Relaxed structures: P63/mmc Mo2GaC(0001) on Pm-3m BaMoO3(100)

12 cells of Mo2GaC(0001) on 6 of BaMoO3(100), with [11-20] along [012]; the film is strained by +4.0% and −2.9% in the plane and −0.6% along its normal. The learned potential PET-MAD placed the film on the substrate, for up to three pairs of terminations. DFT then relaxed up to 6 Å on each side of the interface, with the rest of the substrate held and the rest of the film rigid, and the same atoms of each slab alone.

The interface (18 Ba, 24 C, 24 Ga, 66 Mo and 54 O atoms), relaxed in r2SCAN+rVV10:
186
Lattice="4.0299 8.0599 0 -8.0599 8.0599 0 0 0 38.4" pbc="T T F"
O -2.015 6.041 7.597
O 2.015 6.041 7.597
O -6.045 10.071 7.597
O -2.015 10.071 7.597
O 2.015 10.071 7.597
O -2.015 14.101 7.597
Ba -4.028 4.027 7.678
Ba 0.002 4.027 7.678
Ba -8.058 8.057 7.678
Ba -4.028 8.057 7.678
Ba 0.002 8.057 7.678
Ba -4.028 12.087 7.678
O 0.001 2.013 9.59
O -2.012 4.027 9.588
O -4.029 6.043 9.59
Mo -2.015 6.042 9.606
O 0.001 6.043 9.59
Mo 2.015 6.042 9.606
O -6.042 8.057 9.588
O -2.012 8.057 9.588
O 2.018 8.057 9.588
Mo -6.045 10.072 9.606
O -4.029 10.073 9.59
Mo -2.015 10.072 9.606
O 0.001 10.073 9.59
Mo 2.015 10.072 9.606
O -6.042 12.087 9.588
O -2.012 12.087 9.588
O -4.029 14.103 9.59
Mo -2.015 14.102 9.606
O -2.013 2.016 11.642
Ba -0.003 4.026 11.644
O -6.043 6.046 11.642
O -2.013 6.046 11.642
O 2.017 6.046 11.642
Ba -4.033 8.056 11.644
Ba -0.003 8.056 11.644
Ba 4.027 8.056 11.644
O -6.043 10.076 11.642
O -2.013 10.076 11.642
Ba -4.033 12.086 11.644
Ba -0.003 12.086 11.644
Mo -2.01 2.015 13.643
O -0.002 2.014 13.633
O -2.001 4.031 13.627
O 2.008 4.031 13.635
O 0.011 6.048 13.627
Mo 2.006 6.047 13.639
O -4.024 6.053 13.603
Mo -1.992 6.05 13.631
O -6.055 8.055 13.633
O -1.996 8.067 13.624
O 2.006 8.062 13.64
Mo -6.051 10.073 13.643
O -4.029 10.078 13.63
Mo -2.011 10.078 13.636
O 0.005 10.07 13.631
O -2.021 12.079 13.579
O -4.053 14.101 13.61
Mo -2.032 14.104 13.623
O -2.079 13.982 15.492
O -2.006 2.033 15.645
Ba -4.028 4.092 15.63
O -1.96 6.062 15.571
O -6.052 10.092 15.609
O -1.999 10.112 15.638
O 1.997 6.051 15.673
Ba -3.978 8.023 15.681
Ba 3.976 8.033 15.742
Ba -4.058 12.085 15.746
Ba 0.026 4.025 15.758
Ba -0.006 8.087 15.761
O -6.021 7.973 17.331
O -4.031 5.983 17.435
O -3.974 9.708 17.749
O 0.023 1.731 17.807
Mo -2.065 2.106 17.844
O -1.649 4.063 17.803
O -1.754 8.121 17.842
O 1.811 8.112 17.807
Mo -5.998 9.915 17.77
O -0.02 10.689 17.755
O -6.034 12.007 17.772
O -2.456 12.137 17.848
O -4.063 14.25 17.839
Mo 1.971 6.032 17.885
Mo -6.012 6.116 17.91
Mo -2.04 6.106 17.931
O -0.024 6.068 17.892
Mo -1.999 10.155 17.922
Mo -7.401 9.084 19.81
Mo -4.283 9.144 19.799
Mo 0.058 11.223 19.835
Mo -5.996 11.748 19.837
Mo -1.153 3.545 19.868
Mo 0.273 6.155 19.945
Mo -1.391 8.692 19.94
Mo 1.722 8.739 19.878
Mo -2.836 11.742 19.881
Mo -4.501 14.292 19.9
Mo -2.689 6.169 20.244
Mo -5.654 6.269 20.231
C -0.9 1.749 21.031
C 0.482 4.426 21.026
C 0.15 9.648 21.045
C -5.879 9.919 21.001
C -2.559 4.312 21.135
C 1.856 7.009 21.12
C -7.194 7.311 21.114
C -4.214 7.396 21.076
C -2.856 9.908 21.067
C -1.436 12.441 21.113
C -4.508 12.564 21.055
C -1.235 7.024 21.326
Mo 0.587 2.671 22.167
Mo -4.404 10.797 22.209
Mo -2.43 2.583 22.286
Mo -1.018 5.226 22.339
Mo 1.972 5.317 22.259
Mo 0.282 7.965 22.286
Mo 3.304 8.023 22.255
Mo -2.801 8.12 22.321
Mo -5.766 8.23 22.266
Mo -1.365 10.646 22.255
Mo -3.107 13.463 22.341
Mo -4.074 5.181 22.382
Ga -0.913 3.543 24.366
Ga -5.614 6.229 24.366
Ga -2.592 6.229 24.366
Ga 0.43 6.229 24.366
Ga -7.294 8.916 24.366
Ga -4.271 8.916 24.366
Ga -1.249 8.916 24.366
Ga 1.774 8.916 24.366
Ga -5.95 11.603 24.366
Ga -2.928 11.603 24.366
Ga 0.095 11.603 24.366
Ga -4.607 14.289 24.366
Mo -2.399 2.627 26.45
Mo 0.623 2.627 26.45
Mo -4.078 5.314 26.45
Mo -1.056 5.314 26.45
Mo 1.967 5.314 26.45
Mo -5.758 8.001 26.45
Mo -2.735 8.001 26.45
Mo 0.287 8.001 26.45
Mo 3.31 8.001 26.45
Mo -4.414 10.687 26.45
Mo -1.392 10.687 26.45
Mo -3.071 13.374 26.45
C -0.852 1.724 27.623
C -2.531 4.411 27.623
C 0.491 4.411 27.623
C -4.21 7.098 27.623
C -1.188 7.098 27.623
C 1.834 7.098 27.623
C -5.89 9.784 27.623
C -2.867 9.784 27.623
C 0.155 9.784 27.623
C -4.546 12.471 27.623
C -1.524 12.471 27.623
C -3.203 15.158 27.623
Mo -0.979 3.507 28.778
Mo -5.681 6.193 28.778
Mo -2.658 6.193 28.778
Mo 0.364 6.193 28.778
Mo -7.36 8.88 28.778
Mo -4.337 8.88 28.778
Mo -1.315 8.88 28.778
Mo 1.708 8.88 28.778
Mo -6.016 11.567 28.778
Mo -2.994 11.567 28.778
Mo 0.029 11.567 28.778
Mo -4.673 14.253 28.778
Ga -2.439 2.619 30.858
Ga 0.583 2.619 30.858
Ga -4.119 5.306 30.858
Ga -1.096 5.306 30.858
Ga 1.926 5.306 30.858
Ga -5.798 7.992 30.858
Ga -2.775 7.992 30.858
Ga 0.247 7.992 30.858
Ga 3.27 7.992 30.858
Ga -4.455 10.679 30.858
Ga -1.432 10.679 30.858
Ga -3.111 13.366 30.858

The strained slab of P63/mmc Mo2GaC(0001) alone (24 C, 24 Ga and 48 Mo atoms), relaxed in r2SCAN+rVV10:
96
Lattice="4.0299 8.0599 0 -8.0599 8.0599 0 0 0 24" pbc="T T F"
Mo -0.995 3.481 6.601
Mo -5.698 6.166 6.599
Mo -2.67 6.16 6.599
Mo 0.349 6.167 6.6
Mo -1.327 8.848 6.599
Mo -7.376 8.851 6.601
Mo -4.354 8.854 6.599
Mo 1.692 8.855 6.6
Mo -6.032 11.538 6.602
Mo -3.012 11.541 6.6
Mo 0.018 11.533 6.599
Mo -4.69 14.225 6.602
C -0.872 1.693 7.695
C -2.549 4.379 7.695
C 0.471 4.38 7.694
C -4.228 7.064 7.688
C -1.206 7.066 7.693
C 1.815 7.067 7.694
C -5.907 9.753 7.692
C -2.885 9.75 7.69
C 0.138 9.751 7.694
C -4.564 12.44 7.694
C -1.541 12.436 7.689
C -3.22 15.126 7.692
Mo -2.439 2.591 8.886
Mo 0.583 2.591 8.883
Mo -4.12 5.276 8.88
Mo -1.096 5.278 8.885
Mo 1.925 5.278 8.883
Mo -5.797 7.964 8.882
Mo -2.777 7.962 8.88
Mo 0.248 7.964 8.885
Mo 3.269 7.965 8.883
Mo -1.433 10.649 8.88
Mo -4.454 10.651 8.883
Mo -3.11 13.338 8.883
Ga -0.941 3.5 10.953
Ga -5.642 6.187 10.953
Ga -2.62 6.187 10.953
Ga 0.403 6.187 10.953
Ga -7.321 8.873 10.953
Ga -4.299 8.873 10.953
Ga -1.276 8.873 10.953
Ga 1.746 8.873 10.953
Ga -5.978 11.56 10.953
Ga -2.956 11.56 10.953
Ga 0.067 11.56 10.953
Ga -4.635 14.247 10.953
Mo -2.427 2.585 13.037
Mo 0.596 2.585 13.037
Mo -4.106 5.272 13.037
Mo -1.084 5.272 13.037
Mo 1.939 5.272 13.037
Mo -5.785 7.958 13.037
Mo -2.763 7.958 13.037
Mo 0.26 7.958 13.037
Mo 3.282 7.958 13.037
Mo -4.442 10.645 13.037
Mo -1.42 10.645 13.037
Mo -3.099 13.332 13.037
C -0.88 1.682 14.21
C -2.559 4.369 14.21
C 0.463 4.369 14.21
C -4.238 7.055 14.21
C -1.216 7.055 14.21
C 1.807 7.055 14.21
C -5.918 9.742 14.21
C -2.895 9.742 14.21
C 0.127 9.742 14.21
C -4.574 12.428 14.21
C -1.552 12.428 14.21
C -3.231 15.115 14.21
Mo -1.007 3.464 15.365
Mo -5.708 6.151 15.365
Mo -2.686 6.151 15.365
Mo 0.337 6.151 15.365
Mo -7.387 8.837 15.365
Mo -4.365 8.837 15.365
Mo -1.343 8.837 15.365
Mo 1.68 8.837 15.365
Mo -6.044 11.524 15.365
Mo -3.022 11.524 15.365
Mo 0.001 11.524 15.365
Mo -4.701 14.211 15.365
Ga -2.467 2.577 17.446
Ga 0.555 2.577 17.446
Ga -4.146 5.263 17.446
Ga -1.124 5.263 17.446
Ga 1.898 5.263 17.446
Ga -5.826 7.95 17.446
Ga -2.803 7.95 17.446
Ga 0.219 7.95 17.446
Ga 3.242 7.95 17.446
Ga -4.482 10.636 17.446
Ga -1.46 10.636 17.446
Ga -3.139 13.323 17.446
